Relaxed surfaces of VNi5Ge3 (P63/mcm)

Miller indices refer to the conventional cell with roughly a = 7.0 Å, c = 5.0 Å. A slab's termination, or an adsorbate's site, needn't be the most stable one. Unless it was free, the lattice is the bulk crystal's, which may come from another functional.

A (10-10) slab (12 Ge, 20 Ni and 4 V atoms), relaxed in RPBE:
36
Lattice="5.19 0 0 0 7.1151 0 0 0 24.8836" pbc="T T F"
Ge 3.892 2.087 7.221
Ni 1.296 2.59 7.209
Ni 3.894 4.526 7.209
Ge 1.298 5.028 7.221
Ni 0 0 7.547
Ni 2.595 0 7.547
Ge 1.297 1.192 9.244
Ge 3.893 5.923 9.244
V 0 3.558 9.292
V 2.595 3.558 9.291
Ni 3.892 1.176 9.535
Ni 1.298 5.939 9.535
Ni 1.298 2.271 11.352
Ni 3.892 4.844 11.352
Ni 0 0 11.53
Ni 2.595 0 11.531
Ge 3.893 2.449 11.473
Ge 1.297 4.666 11.473
Ge 1.298 1.109 13.411
Ni 0 3.558 13.352
Ni 2.595 3.558 13.353
Ge 3.892 6.006 13.411
Ni 3.893 1.287 13.531
Ni 1.297 5.828 13.531
Ni 1.297 2.381 15.349
Ni 3.893 4.734 15.349
V 0 0 15.592
V 2.595 0 15.591
Ge 3.892 2.365 15.64
Ge 1.298 4.75 15.64
Ni 0 3.558 17.336
Ni 2.595 3.558 17.336
Ni 3.891 0.968 17.675
Ge 1.297 1.47 17.663
Ge 3.893 5.645 17.663
Ni 1.299 6.147 17.675

A (10-10) slab with H added as an adsorbate (24 Ge, 1 H, 40 Ni and 8 V atoms), relaxed in RPBE with the first 36 atoms held:
73
Lattice="5.19 7.1151 0 -5.19 7.1151 0 0 0 24.8836" pbc="T T F"
Ge -1.298 2.087 5.971
Ni 1.296 2.59 5.959
Ni -1.296 4.526 5.959
Ge 1.298 5.028 5.971
Ge -1.298 9.202 5.971
Ni 1.296 9.705 5.959
Ni -1.296 11.641 5.959
Ge 1.298 12.143 5.971
Ni 0 0 6.297
Ni -2.595 7.115 6.297
Ni 0 7.115 6.297
Ni 2.595 7.115 6.297
V -2.595 3.558 8.041
V 0 3.558 8.042
V 2.595 3.558 8.041
Ge -1.297 5.923 7.994
Ge 3.893 5.923 7.994
Ge -3.893 8.307 7.994
Ge 1.297 8.307 7.994
V 0 10.673 8.042
Ni -3.892 5.939 8.285
Ni 1.298 5.939 8.285
Ni -1.298 8.292 8.285
Ni 3.892 8.292 8.285
Ni 1.298 2.271 10.102
Ni -1.298 4.844 10.102
Ni 1.298 9.386 10.102
Ni -1.298 11.96 10.102
Ge -1.297 2.449 10.223
Ge 1.297 4.666 10.223
Ge -1.297 9.564 10.223
Ge 1.297 11.782 10.223
Ni 0 0 10.28
Ni -2.595 7.115 10.281
Ni 0 7.115 10.28
Ni 2.595 7.115 10.281
Ni -0.001 3.555 12.104
Ni -2.597 10.664 12.107
Ni 0.001 10.685 12.104
Ni 2.591 10.677 12.106
Ni -3.89 5.869 12.234
Ge -1.294 5.999 12.168
Ge 3.892 5.999 12.168
Ge -3.889 8.245 12.167
Ge 1.301 8.228 12.163
Ni 1.3 5.823 12.278
Ni -1.287 8.406 12.295
Ni 3.896 8.405 12.294
Ni 1.287 2.365 14.114
Ni -1.311 4.703 14.106
Ni 1.287 9.501 14.117
Ni -1.291 11.818 14.107
V 0.008 7.099 14.323
V 2.583 7.1 14.323
Ge 1.294 11.857 14.292
Ge -1.329 2.345 14.429
Ge 1.294 4.73 14.395
V -2.596 7.097 14.35
Ge -1.28 9.46 14.43
V -0.004 14.211 14.35
Ni -0.004 3.505 16.088
Ni -2.601 10.62 16.087
Ni -2.634 3.645 16.168
Ni 0.029 10.76 16.169
Ge -1.231 5.643 16.397
Ge 3.818 5.643 16.397
Ni -3.897 6.018 16.431
Ni 1.294 6.141 16.436
Ni -1.218 8.061 16.44
Ni 3.808 8.061 16.44
Ge -3.897 8.499 16.401
Ge 1.294 8.572 16.4
H 1.293 11.511 17.089

A (10-10) slab with S added as an adsorbate (24 Ge, 40 Ni, 1 S and 8 V atoms), relaxed in RPBE with the first 36 atoms held:
73
Lattice="5.19 7.1151 0 -5.19 7.1151 0 0 0 24.8836" pbc="T T F"
Ge -1.298 2.087 5.971
Ni 1.296 2.59 5.959
Ni -1.296 4.526 5.959
Ge 1.298 5.028 5.971
Ge -1.298 9.202 5.971
Ni 1.296 9.705 5.959
Ni -1.296 11.641 5.959
Ge 1.298 12.143 5.971
Ni 0 0 6.297
Ni -2.595 7.115 6.297
Ni 0 7.115 6.297
Ni 2.595 7.115 6.297
V -2.595 3.558 8.041
V 0 3.558 8.042
V 2.595 3.558 8.041
Ge -1.297 5.923 7.994
Ge 3.893 5.923 7.994
Ge -3.893 8.307 7.994
Ge 1.297 8.307 7.994
V 0 10.673 8.042
Ni -3.892 5.939 8.285
Ni 1.298 5.939 8.285
Ni -1.298 8.292 8.285
Ni 3.892 8.292 8.285
Ni 1.298 2.271 10.102
Ni -1.298 4.844 10.102
Ni 1.298 9.386 10.102
Ni -1.298 11.96 10.102
Ge -1.297 2.449 10.223
Ge 1.297 4.666 10.223
Ge -1.297 9.564 10.223
Ge 1.297 11.782 10.223
Ni 0 0 10.28
Ni -2.595 7.115 10.281
Ni 0 7.115 10.28
Ni 2.595 7.115 10.281
Ni 0.004 3.537 12.091
Ni -2.593 3.579 12.12
Ni -2.599 10.652 12.091
Ni -0.003 10.694 12.119
Ge -1.293 5.986 12.175
Ge 3.888 5.986 12.175
Ge 1.298 8.22 12.16
Ge -3.892 8.265 12.176
Ni 1.297 5.83 12.266
Ni -3.893 5.862 12.251
Ni -1.283 8.397 12.282
Ni 3.879 8.397 12.282
Ni -1.224 4.686 14.125
Ni 1.297 9.474 14.102
Ni -1.371 11.801 14.125
Ni 1.297 2.424 14.152
V -2.6 7.099 14.302
V 0.007 7.104 14.346
V 2.588 7.105 14.345
Ge 1.298 11.835 14.333
V 0.005 14.215 14.302
Ge -1.279 2.334 14.419
Ge 1.298 4.776 14.394
Ge -1.316 9.449 14.419
Ni 0.013 10.638 16.072
Ni 2.582 10.638 16.072
Ni 0.006 3.592 16.247
Ni 2.588 3.593 16.247
Ge -1.394 5.649 16.382
Ge 3.989 5.649 16.382
Ni -3.892 6.055 16.398
Ni -1.325 8.054 16.439
Ni 3.92 8.054 16.439
Ge -3.893 8.484 16.365
Ge 1.297 8.52 16.403
Ni 1.298 6.082 16.528
S 1.297 4.332 17.891

A (10-10) slab (24 Ge, 40 Ni and 8 V atoms), relaxed in RPBE with the first 36 atoms held:
72
Lattice="5.19 7.1151 0 -5.19 7.1151 0 0 0 24.8836" pbc="T T F"
Ge -1.298 2.087 5.971
Ni 1.296 2.59 5.959
Ni -1.296 4.526 5.959
Ge 1.298 5.028 5.971
Ge -1.298 9.202 5.971
Ni 1.296 9.705 5.959
Ni -1.296 11.641 5.959
Ge 1.298 12.143 5.971
Ni 0 0 6.297
Ni -2.595 7.115 6.297
Ni 0 7.115 6.297
Ni 2.595 7.115 6.297
V -2.595 3.558 8.041
V 0 3.558 8.042
V 2.595 3.558 8.041
Ge -1.297 5.923 7.994
Ge 3.893 5.923 7.994
Ge -3.893 8.307 7.994
Ge 1.297 8.307 7.994
V 0 10.673 8.042
Ni -3.892 5.939 8.285
Ni 1.298 5.939 8.285
Ni -1.298 8.292 8.285
Ni 3.892 8.292 8.285
Ni 1.298 2.271 10.102
Ni -1.298 4.844 10.102
Ni 1.298 9.386 10.102
Ni -1.298 11.96 10.102
Ge -1.297 2.449 10.223
Ge 1.297 4.666 10.223
Ge -1.297 9.564 10.223
Ge 1.297 11.782 10.223
Ni 0 0 10.28
Ni -2.595 7.115 10.281
Ni 0 7.115 10.28
Ni 2.595 7.115 10.281
Ni -2.595 3.56 12.104
Ni -0.001 3.555 12.101
Ni -2.594 10.67 12.102
Ni 0 10.675 12.103
Ge -1.297 6.005 12.163
Ge 3.892 6.005 12.163
Ge -3.892 8.225 12.161
Ge 1.298 8.223 12.161
Ni -3.893 5.834 12.278
Ni 1.297 5.826 12.281
Ni -1.294 8.401 12.282
Ni 3.89 8.401 12.282
Ni 1.297 2.382 14.1
Ni -1.29 4.73 14.101
Ni 1.297 9.497 14.098
Ni -1.305 11.845 14.1
V -2.59 7.113 14.344
V 0.006 7.113 14.343
V 2.589 7.113 14.343
V 5.185 7.113 14.344
Ge -1.296 2.362 14.392
Ge 1.298 4.749 14.39
Ge -1.299 9.477 14.393
Ge 1.298 11.864 14.382
Ni 0.002 3.56 16.097
Ni 2.593 3.561 16.097
Ni 0.002 10.672 16.085
Ni 2.593 10.672 16.084
Ge -1.294 5.64 16.416
Ge 3.89 5.64 16.416
Ni -3.892 6.141 16.422
Ni 1.298 6.137 16.43
Ni -1.291 8.08 16.425
Ni 3.885 8.08 16.425
Ge -3.893 8.584 16.408
Ge 1.297 8.582 16.409
